Relaxed structures from a DFT study of the etch step (*Si)2(*SiH)Si(NH2) + HBr(g) → (*Si)(*SiH)SiBr(NH2) + *SiH (HBr breaking the Si-Si back bond) on Si(100)-(2×1), with one NH2 and one H on each dimer, and every NH2 on the same side of the row

They can include metastable forms, forms that only their symmetry keeps from distorting, and reference structures, such as a clean host or a free molecule. Many lattices were held, and may come from another functional. Learned potentials proposed many of the starting structures, and made any amorphous part.

A slab (1 Br, 29 H, 4 N and 56 Si atoms), relaxed in r2SCAN+rVV10 with the first 32 atoms held:
90
Lattice="10.8715 0 0 0 10.8715 0 0 0 25" pbc="T T F"
H 0.806 0.806 6.005
H 6.239 0.804 6
H 1.912 1.912 6.005
H 7.35 1.914 6
H 3.524 3.524 6.005
H 8.957 3.522 6
H 4.63 4.63 6.005
H 10.068 4.632 6
H 0.804 6.239 6
H 6.242 6.242 6.005
H 7.348 7.348 6.005
H 1.914 7.35 6
H 3.522 8.957 6
H 8.959 8.959 6.005
H 4.632 10.068 6
H 10.066 10.066 6.005
Si 0 0 6.928
Si 5.436 0 6.928
Si 2.718 2.718 6.928
Si 8.154 2.718 6.928
Si 0 5.436 6.928
Si 5.436 5.436 6.928
Si 2.718 8.154 6.928
Si 8.154 8.154 6.928
Si 4.077 1.359 8.287
Si 9.513 1.359 8.287
Si 1.359 4.077 8.287
Si 6.795 4.077 8.287
Si 4.077 6.795 8.287
Si 9.513 6.795 8.287
Si 1.359 9.513 8.287
Si 6.795 9.513 8.287
Si 8.132 0.023 9.641
Si 5.457 2.699 9.642
Si 10.848 2.741 9.643
Si 8.173 5.415 9.642
Si 2.695 5.458 9.642
Si 0.025 8.131 9.641
Si 5.412 8.177 9.643
Si 2.741 10.846 9.641
Si 1.361 1.356 10.915
Si 4.079 4.082 10.921
Si 6.79 6.794 10.921
Si 9.515 9.512 10.915
Si 6.794 1.36 11.075
Si 9.51 4.078 11.078
Si 1.363 6.797 11.079
Si 4.073 9.508 11.082
Si 2.724 2.711 12.23
Si 5.43 5.443 12.249
Si 8.16 8.148 12.228
Si 0.007 10.864 12.233
Si 8.153 2.715 12.476
Si 0.004 5.436 12.471
Si 2.73 8.138 12.489
Si 5.444 10.862 12.469
Si 9.592 1.286 13.713
Si 4.015 1.421 13.716
Si 1.436 4.002 13.708
Si 6.724 4.149 13.722
Si 9.443 6.863 13.718
Si 6.886 9.445 13.711
Si 1.287 9.569 13.722
Si 4.158 6.722 13.765
Si 2.186 0.527 14.894
Si 4.93 3.22 14.93
Si 7.654 5.936 14.936
Si 10.353 8.66 14.934
Si 0.474 2.251 14.952
Si 3.207 4.91 14.972
Si 5.98 7.67 14.967
Si 8.667 10.388 14.96
H 2.565 0.173 16.315
H 5.304 2.848 16.333
H 8.023 5.568 16.338
H 10.717 8.28 16.334
N 10.846 2.786 16.517
N 8.36 0.032 16.596
N 2.695 5.151 16.626
N 5.77 8.193 16.618
H 7.852 0.904 16.697
H 2.071 5.934 16.794
H 5.164 8.993 16.765
H 0.624 3.371 17.03
H 10.389 2.118 17.125
H 7.943 10.208 17.205
H 3.425 5.169 17.328
H 5.521 7.485 17.299
H 2.369 9.694 17.258
Br 2.454 8.656 18.258

A slab (1 Br, 29 H, 4 N and 56 Si atoms), relaxed in r2SCAN+rVV10 with the first 32 atoms held:
90
Lattice="10.8715 0 0 0 10.8715 0 0 0 25" pbc="T T F"
H 0.806 0.806 6.005
H 6.239 0.804 6
H 1.912 1.912 6.005
H 7.35 1.914 6
H 3.524 3.524 6.005
H 8.957 3.522 6
H 4.63 4.63 6.005
H 10.068 4.632 6
H 0.804 6.239 6
H 6.242 6.242 6.005
H 7.348 7.348 6.005
H 1.914 7.35 6
H 3.522 8.957 6
H 8.959 8.959 6.005
H 4.632 10.068 6
H 10.066 10.066 6.005
Si 0 0 6.928
Si 5.436 0 6.928
Si 2.718 2.718 6.928
Si 8.154 2.718 6.928
Si 0 5.436 6.928
Si 5.436 5.436 6.928
Si 2.718 8.154 6.928
Si 8.154 8.154 6.928
Si 4.077 1.359 8.287
Si 9.513 1.359 8.287
Si 1.359 4.077 8.287
Si 6.795 4.077 8.287
Si 4.077 6.795 8.287
Si 9.513 6.795 8.287
Si 1.359 9.513 8.287
Si 6.795 9.513 8.287
Si 8.133 0.021 9.646
Si 5.459 2.696 9.642
Si 10.85 2.738 9.643
Si 8.167 5.419 9.646
Si 2.703 5.46 9.638
Si 0.017 8.141 9.633
Si 5.41 8.175 9.643
Si 2.741 10.843 9.643
Si 1.357 1.347 10.914
Si 4.083 4.082 10.921
Si 6.785 6.802 10.932
Si 9.527 9.524 10.924
Si 6.786 1.352 11.082
Si 9.51 4.084 11.073
Si 1.365 6.811 11.052
Si 4.067 9.491 11.086
Si 2.736 2.697 12.211
Si 8.18 8.142 12.23
Si 5.414 5.462 12.268
Si 0.029 10.854 12.259
Si 0.033 5.445 12.44
Si 8.147 2.724 12.467
Si 2.669 8.177 12.503
Si 5.419 10.85 12.477
Si 9.603 1.315 13.689
Si 3.991 1.403 13.716
Si 1.434 3.986 13.662
Si 6.715 4.156 13.717
Si 3.924 6.589 13.736
Si 9.518 6.886 13.701
Si 6.947 9.499 13.696
Si 1.302 9.603 13.823
H 4.952 7.405 14.617
Si 0.461 2.286 14.932
Si 4.949 3.167 14.922
Si 7.821 5.848 14.933
Si 2.176 0.583 14.968
Si 3.17 4.772 15.04
Si 10.354 8.687 14.98
Si 8.701 10.44 14.958
Si 6.445 7.764 15.174
H 5.338 2.786 16.318
H 8.213 5.444 16.317
Br 2.893 8.233 16.276
H 2.551 0.346 16.387
H 10.614 8.29 16.39
N 10.807 2.904 16.458
N 8.34 0.099 16.572
H 7.852 0.982 16.661
N 2.681 4.954 16.693
N 6.222 8.166 16.817
H 0.585 3.528 16.928
H 2.42 5.913 16.933
H 5.398 8.729 17.026
H 10.386 2.254 17.109
H 7.912 10.285 17.185
H 3.353 4.622 17.375
H 6.293 7.415 17.493

A slab (1 Br, 29 H, 4 N and 56 Si atoms), relaxed in r2SCAN+rVV10 with the first 32 atoms held:
90
Lattice="10.8715 0 0 0 10.8715 0 0 0 25" pbc="T T F"
H 0.806 0.806 6.005
H 6.239 0.804 6
H 1.912 1.912 6.005
H 7.35 1.914 6
H 3.524 3.524 6.005
H 8.957 3.522 6
H 4.63 4.63 6.005
H 10.068 4.632 6
H 0.804 6.239 6
H 6.242 6.242 6.005
H 7.348 7.348 6.005
H 1.914 7.35 6
H 3.522 8.957 6
H 8.959 8.959 6.005
H 4.632 10.068 6
H 10.066 10.066 6.005
Si 0 0 6.928
Si 5.436 0 6.928
Si 2.718 2.718 6.928
Si 8.154 2.718 6.928
Si 0 5.436 6.928
Si 5.436 5.436 6.928
Si 2.718 8.154 6.928
Si 8.154 8.154 6.928
Si 4.077 1.359 8.287
Si 9.513 1.359 8.287
Si 1.359 4.077 8.287
Si 6.795 4.077 8.287
Si 4.077 6.795 8.287
Si 9.513 6.795 8.287
Si 1.359 9.513 8.287
Si 6.795 9.513 8.287
Si 8.132 0.023 9.641
Si 5.457 2.699 9.642
Si 10.848 2.741 9.643
Si 8.173 5.414 9.643
Si 2.695 5.459 9.643
Si 0.025 8.131 9.641
Si 5.412 8.176 9.643
Si 2.741 10.846 9.641
Si 1.36 1.357 10.914
Si 4.079 4.083 10.921
Si 6.79 6.793 10.921
Si 9.515 9.512 10.914
Si 6.795 1.361 11.074
Si 9.51 4.078 11.078
Si 1.363 6.798 11.08
Si 4.072 9.507 11.081
Si 2.724 2.712 12.228
Si 8.161 8.148 12.227
Si 0.007 10.865 12.233
Si 5.43 5.443 12.251
Si 8.153 2.716 12.476
Si 0.004 5.436 12.472
Si 2.729 8.138 12.49
Si 5.444 10.862 12.466
Si 9.592 1.287 13.713
Si 4.014 1.421 13.711
Si 1.436 4.002 13.707
Si 6.725 4.15 13.725
Si 9.441 6.862 13.72
Si 6.887 9.446 13.707
Si 1.287 9.571 13.721
Si 4.157 6.722 13.766
Si 2.19 0.526 14.895
Si 4.93 3.216 14.928
Si 7.65 5.94 14.939
Si 10.352 8.661 14.933
Si 0.476 2.251 14.953
Si 3.208 4.906 14.972
Si 5.976 7.677 14.964
Si 8.667 10.389 14.959
H 2.58 0.167 16.309
H 5.299 2.839 16.332
H 8.023 5.571 16.34
H 10.718 8.284 16.333
N 10.844 2.791 16.515
N 8.364 0.03 16.597
N 2.7 5.138 16.628
N 5.753 8.23 16.604
H 7.844 0.894 16.703
H 5.227 9.089 16.717
H 2.066 5.91 16.802
H 0.626 3.365 17.034
H 10.372 2.129 17.118
H 2.379 9.571 17.216
H 7.964 10.2 17.212
H 3.432 5.163 17.328
H 5.408 7.563 17.283
Br 2.448 8.604 18.28

A slab (1 Br, 29 H, 4 N and 56 Si atoms), relaxed in r2SCAN+rVV10 with the first 32 atoms held:
90
Lattice="10.8715 0 0 0 10.8715 0 0 0 25" pbc="T T F"
H 0.806 0.806 6.005
H 6.239 0.804 6
H 1.912 1.912 6.005
H 7.35 1.914 6
H 3.524 3.524 6.005
H 8.957 3.522 6
H 4.63 4.63 6.005
H 10.068 4.632 6
H 0.804 6.239 6
H 6.242 6.242 6.005
H 7.348 7.348 6.005
H 1.914 7.35 6
H 3.522 8.957 6
H 8.959 8.959 6.005
H 4.632 10.068 6
H 10.066 10.066 6.005
Si 0 0 6.928
Si 5.436 0 6.928
Si 2.718 2.718 6.928
Si 8.154 2.718 6.928
Si 0 5.436 6.928
Si 5.436 5.436 6.928
Si 2.718 8.154 6.928
Si 8.154 8.154 6.928
Si 4.077 1.359 8.287
Si 9.513 1.359 8.287
Si 1.359 4.077 8.287
Si 6.795 4.077 8.287
Si 4.077 6.795 8.287
Si 9.513 6.795 8.287
Si 1.359 9.513 8.287
Si 6.795 9.513 8.287
Si 8.131 0.022 9.643
Si 5.458 2.693 9.641
Si 10.849 2.741 9.641
Si 8.174 5.417 9.643
Si 2.694 5.46 9.642
Si 0.019 8.133 9.643
Si 5.413 8.176 9.642
Si 2.743 10.848 9.641
Si 1.361 1.358 10.914
Si 4.078 4.076 10.912
Si 6.795 6.8 10.923
Si 9.506 9.51 10.923
Si 6.792 1.354 11.079
Si 9.511 4.078 11.076
Si 1.359 6.798 11.078
Si 4.08 9.513 11.08
Si 2.724 2.713 12.228
Si 5.441 5.427 12.23
Si 0.007 10.865 12.229
Si 8.145 8.161 12.252
Si 8.157 2.711 12.469
Si 0.003 5.436 12.473
Si 2.725 8.151 12.478
Si 5.449 10.854 12.486
Si 9.596 1.288 13.708
Si 4.021 1.432 13.711
Si 1.443 4.009 13.71
Si 6.725 4.136 13.716
Si 4.153 6.712 13.715
Si 9.445 6.866 13.72
Si 1.289 9.577 13.724
Si 6.869 9.437 13.769
Si 2.195 0.533 14.894
Si 0.497 2.248 14.949
Si 4.92 3.233 14.926
Si 7.653 5.931 14.923
Si 10.367 8.655 14.939
Si 3.202 4.954 14.961
Si 5.927 7.615 14.976
Si 8.69 10.387 14.967
H 2.579 0.197 16.316
H 5.298 2.846 16.322
H 8.024 5.558 16.327
H 10.728 8.285 16.342
N 2.665 5.48 16.516
N 8.474 0.032 16.622
N 0.188 2.747 16.59
N 5.424 7.801 16.629
H 10.619 3.652 16.703
H 7.811 0.78 16.788
H 4.611 8.364 16.849
H 2.205 4.803 17.112
H 3.29 6.072 17.052
H 10.578 2.07 17.173
H 6.126 7.921 17.347
H 8.349 10.187 17.325
H 2.344 9.938 17.406
Br 2.374 8.94 18.452

A slab (1 Br, 29 H, 4 N and 56 Si atoms), relaxed in r2SCAN+rVV10 with the first 32 atoms held:
90
Lattice="10.8715 0 0 0 10.8715 0 0 0 25" pbc="T T F"
H 0.806 0.806 6.005
H 6.239 0.804 6
H 1.912 1.912 6.005
H 7.35 1.914 6
H 3.524 3.524 6.005
H 8.957 3.522 6
H 4.63 4.63 6.005
H 10.068 4.632 6
H 0.804 6.239 6
H 6.242 6.242 6.005
H 7.348 7.348 6.005
H 1.914 7.35 6
H 3.522 8.957 6
H 8.959 8.959 6.005
H 4.632 10.068 6
H 10.066 10.066 6.005
Si 0 0 6.928
Si 5.436 0 6.928
Si 2.718 2.718 6.928
Si 8.154 2.718 6.928
Si 0 5.436 6.928
Si 5.436 5.436 6.928
Si 2.718 8.154 6.928
Si 8.154 8.154 6.928
Si 4.077 1.359 8.287
Si 9.513 1.359 8.287
Si 1.359 4.077 8.287
Si 6.795 4.077 8.287
Si 4.077 6.795 8.287
Si 9.513 6.795 8.287
Si 1.359 9.513 8.287
Si 6.795 9.513 8.287
Si 8.132 0.023 9.642
Si 5.457 2.697 9.642
Si 10.849 2.741 9.642
Si 8.175 5.414 9.642
Si 2.695 5.459 9.642
Si 0.023 8.131 9.642
Si 5.412 8.176 9.642
Si 2.74 10.849 9.642
Si 1.36 1.36 10.918
Si 4.078 4.08 10.918
Si 6.794 6.796 10.917
Si 9.514 9.512 10.917
Si 6.794 1.359 11.077
Si 9.512 4.077 11.079
Si 1.36 6.796 11.08
Si 4.074 9.51 11.079
Si 2.719 2.72 12.235
Si 5.439 5.436 12.237
Si 8.157 8.152 12.233
Si 0.005 10.867 12.235
Si 8.157 2.712 12.474
Si 0.006 5.431 12.476
Si 2.726 8.143 12.483
Si 5.443 10.86 12.472
Si 9.6 1.294 13.719
Si 4.016 1.43 13.71
Si 1.453 4.021 13.729
Si 6.726 4.143 13.718
Si 4.173 6.73 13.736
Si 9.442 6.862 13.717
Si 6.887 9.447 13.724
Si 1.285 9.57 13.724
Si 2.196 0.524 14.895
Si 4.928 3.222 14.93
Si 7.647 5.936 14.93
Si 10.353 8.657 14.935
Si 0.508 2.249 14.958
Si 3.245 4.955 14.977
Si 5.97 7.671 14.971
Si 8.675 10.392 14.964
H 2.582 0.182 16.314
H 5.308 2.836 16.326
H 8.025 5.559 16.329
H 10.718 8.279 16.335
N 8.385 0.015 16.609
N 0.213 2.724 16.606
N 2.962 5.437 16.619
N 5.699 8.164 16.617
H 7.864 0.874 16.737
H 10.643 3.625 16.746
H 2.591 6.362 16.796
H 5.223 9.048 16.755
H 10.635 2.036 17.201
H 2.527 4.764 17.238
H 5.279 7.477 17.233
H 8.012 10.177 17.23
H 2.373 9.761 17.288
Br 2.439 8.763 18.33

A slab (1 Br, 29 H, 4 N and 56 Si atoms), relaxed in r2SCAN+rVV10 with the first 32 atoms held:
90
Lattice="10.8715 0 0 0 10.8715 0 0 0 25" pbc="T T F"
H 0.806 0.806 6.005
H 6.239 0.804 6
H 1.912 1.912 6.005
H 7.35 1.914 6
H 3.524 3.524 6.005
H 8.957 3.522 6
H 4.63 4.63 6.005
H 10.068 4.632 6
H 0.804 6.239 6
H 6.242 6.242 6.005
H 7.348 7.348 6.005
H 1.914 7.35 6
H 3.522 8.957 6
H 8.959 8.959 6.005
H 4.632 10.068 6
H 10.066 10.066 6.005
Si 0 0 6.928
Si 5.436 0 6.928
Si 2.718 2.718 6.928
Si 8.154 2.718 6.928
Si 0 5.436 6.928
Si 5.436 5.436 6.928
Si 2.718 8.154 6.928
Si 8.154 8.154 6.928
Si 4.077 1.359 8.287
Si 9.513 1.359 8.287
Si 1.359 4.077 8.287
Si 6.795 4.077 8.287
Si 4.077 6.795 8.287
Si 9.513 6.795 8.287
Si 1.359 9.513 8.287
Si 6.795 9.513 8.287
Si 8.131 0.029 9.638
Si 5.451 2.713 9.646
Si 10.85 2.738 9.636
Si 8.147 5.426 9.635
Si 2.7 5.461 9.645
Si 0.042 8.125 9.637
Si 2.752 10.824 9.644
Si 5.411 8.171 9.654
Si 1.366 1.339 10.891
Si 4.079 4.098 10.943
Si 9.528 9.511 10.887
Si 9.48 4.08 11.035
Si 6.77 6.785 10.951
Si 6.789 1.374 11.069
Si 1.377 6.794 11.093
Si 4.071 9.48 11.117
Si 2.71 2.705 12.203
Si 8.175 8.162 12.198
Si 0.027 10.845 12.21
Si 5.419 5.437 12.323
Si 10.822 5.44 12.409
Si 5.435 0.018 12.462
Si 8.164 2.725 12.464
Si 2.736 8.101 12.572
Si 1.329 3.964 13.6
Si 6.949 9.518 13.65
Si 9.633 1.301 13.661
Si 3.992 1.449 13.709
Si 9.469 6.899 13.693
Si 1.302 9.593 13.739
Si 6.769 4.156 13.759
Si 4.249 6.755 13.902
H 2.329 4.879 14.22
Si 2.205 0.539 14.934
Si 7.701 6.003 14.926
Si 10.368 8.687 14.937
Si 8.705 10.436 14.928
Si 0.473 2.241 14.96
Si 5.046 3.113 15.003
Si 6.078 7.811 14.964
Si 4.027 5.171 15.725
H 2.59 0.17 16.332
H 5.579 2.515 16.273
H 8.105 5.638 16.322
H 10.714 8.302 16.338
N 10.674 2.649 16.497
N 8.364 0.095 16.556
H 7.8 0.935 16.631
N 5.855 8.474 16.557
H 5.477 9.413 16.596
Br 2.085 5.298 16.915
H 10.141 1.915 16.951
H 6.043 5.315 17.03
N 5.075 5.612 17.051
H 0.371 3.157 17.162
H 5.375 7.861 17.207
H 7.972 10.256 17.166
H 4.691 5.481 17.978

A slab (1 Br, 29 H, 4 N and 56 Si atoms), relaxed in r2SCAN+rVV10 with the first 32 atoms held:
90
Lattice="10.8715 0 0 0 10.8715 0 0 0 25" pbc="T T F"
H 0.806 0.806 6.005
H 6.239 0.804 6
H 1.912 1.912 6.005
H 7.35 1.914 6
H 3.524 3.524 6.005
H 8.957 3.522 6
H 4.63 4.63 6.005
H 10.068 4.632 6
H 0.804 6.239 6
H 6.242 6.242 6.005
H 7.348 7.348 6.005
H 1.914 7.35 6
H 3.522 8.957 6
H 8.959 8.959 6.005
H 4.632 10.068 6
H 10.066 10.066 6.005
Si 0 0 6.928
Si 5.436 0 6.928
Si 2.718 2.718 6.928
Si 8.154 2.718 6.928
Si 0 5.436 6.928
Si 5.436 5.436 6.928
Si 2.718 8.154 6.928
Si 8.154 8.154 6.928
Si 4.077 1.359 8.287
Si 9.513 1.359 8.287
Si 1.359 4.077 8.287
Si 6.795 4.077 8.287
Si 4.077 6.795 8.287
Si 9.513 6.795 8.287
Si 1.359 9.513 8.287
Si 6.795 9.513 8.287
Si 2.731 0.005 9.632
Si 8.123 0.025 9.64
Si 5.437 2.702 9.645
Si 8.202 5.404 9.646
Si 2.693 5.452 9.647
Si 0.026 8.111 9.636
Si 5.419 8.175 9.635
Si 10.856 2.743 9.654
Si 1.37 1.38 10.947
Si 4.053 4.071 10.947
Si 6.815 6.79 10.897
Si 9.511 9.495 10.885
Si 4.08 9.547 11.031
Si 6.774 1.367 11.069
Si 9.547 4.081 11.117
Si 1.361 6.779 11.092
Si 5.447 5.441 12.204
Si 8.175 8.134 12.22
Si 10.867 10.843 12.189
Si 2.723 2.718 12.327
Si 2.712 8.214 12.399
Si 8.127 2.726 12.457
Si 5.428 10.863 12.469
Si 0.053 5.42 12.573
Si 9.512 1.215 13.625
Si 4.186 6.833 13.583
Si 6.712 4.175 13.718
Si 9.433 6.855 13.742
Si 6.864 9.413 13.683
Si 1.279 9.581 13.691
Si 4 1.378 13.776
Si 1.411 3.907 13.9
H 3.268 5.861 14.232
Si 0.343 2.09 14.935
Si 7.611 5.97 14.943
Si 5.895 7.697 14.948
Si 10.365 8.658 14.918
Si 8.644 10.34 14.922
Si 2.148 0.472 14.966
Si 5.059 3.106 14.999
Si 3.006 4.109 15.71
H 5.648 2.571 16.274
H 7.98 5.581 16.342
H 10.728 8.325 16.331
H 2.475 10.868 16.341
N 10.653 2.504 16.549
N 5.402 8.357 16.462
H 10.25 3.43 16.646
N 8.376 10.861 16.574
H 7.597 0.612 16.753
N 2.652 2.867 16.84
H 9.993 1.822 16.918
Br 2.822 6.057 16.926
H 6.019 8.996 16.941
H 4.846 7.808 17.103
H 1.713 2.732 17.213
H 8.433 10.162 17.304
H 3.378 2.529 17.456

A slab (1 Br, 29 H, 4 N and 56 Si atoms), relaxed in r2SCAN+rVV10 with the first 32 atoms held:
90
Lattice="10.8715 0 0 0 10.8715 0 0 0 25" pbc="T T F"
H 0.806 0.806 6.006
H 6.239 0.804 6
H 1.912 1.912 6.006
H 7.35 1.914 6
H 3.524 3.524 6.006
H 8.957 3.522 6
H 4.63 4.63 6.006
H 10.068 4.632 6
H 0.804 6.239 6
H 6.242 6.242 6.006
H 7.348 7.348 6.006
H 1.914 7.35 6
H 3.522 8.957 6
H 8.959 8.959 6.006
H 4.632 10.068 6
H 10.066 10.066 6.006
Si 0 0 6.928
Si 5.436 0 6.928
Si 2.718 2.718 6.928
Si 8.154 2.718 6.928
Si 0 5.436 6.928
Si 5.436 5.436 6.928
Si 2.718 8.154 6.928
Si 8.154 8.154 6.928
Si 4.077 1.359 8.287
Si 9.513 1.359 8.287
Si 1.359 4.077 8.287
Si 6.795 4.077 8.287
Si 4.077 6.795 8.287
Si 9.513 6.795 8.287
Si 1.359 9.513 8.287
Si 6.795 9.513 8.287
Si 2.73 0.007 9.633
Si 8.124 0.025 9.64
Si 5.437 2.703 9.647
Si 8.202 5.404 9.646
Si 2.692 5.452 9.648
Si 0.027 8.111 9.638
Si 5.418 8.175 9.635
Si 10.856 2.743 9.655
Si 4.052 4.071 10.948
Si 6.814 6.788 10.895
Si 9.511 9.495 10.886
Si 1.37 1.382 10.95
Si 4.076 9.546 11.031
Si 6.776 1.367 11.069
Si 9.548 4.083 11.118
Si 1.363 6.78 11.096
Si 5.443 5.445 12.204
Si 8.173 8.131 12.217
Si 10.867 10.843 12.192
Si 2.721 2.721 12.332
Si 2.716 8.211 12.406
Si 8.129 2.727 12.458
Si 5.428 10.86 12.466
Si 0.054 5.421 12.577
Si 9.516 1.218 13.628
Si 4.197 6.839 13.596
Si 6.709 4.174 13.714
Si 9.438 6.863 13.743
Si 6.867 9.414 13.68
Si 1.274 9.577 13.695
Si 4.002 1.378 13.774
Si 1.414 3.912 13.912
H 3.277 5.859 14.233
Si 0.344 2.091 14.946
Si 7.626 5.954 14.944
Si 10.355 8.668 14.93
Si 8.632 10.354 14.925
Si 2.151 0.471 14.963
Si 5.06 3.104 15
Si 5.94 7.683 14.962
Si 3.015 4.12 15.717
H 5.655 2.568 16.272
H 7.991 5.562 16.342
H 10.731 8.321 16.335
H 2.492 10.864 16.336
N 8.319 0.041 16.555
H 7.663 0.812 16.622
N 10.659 2.493 16.562
N 5.679 8.268 16.579
H 5.231 9.175 16.645
H 10.235 3.408 16.667
N 2.659 2.878 16.849
Br 2.878 6.066 16.937
H 10.034 1.792 16.955
H 1.718 2.75 17.219
H 5.205 7.63 17.21
H 8.022 10.19 17.204
H 3.38 2.581 17.493
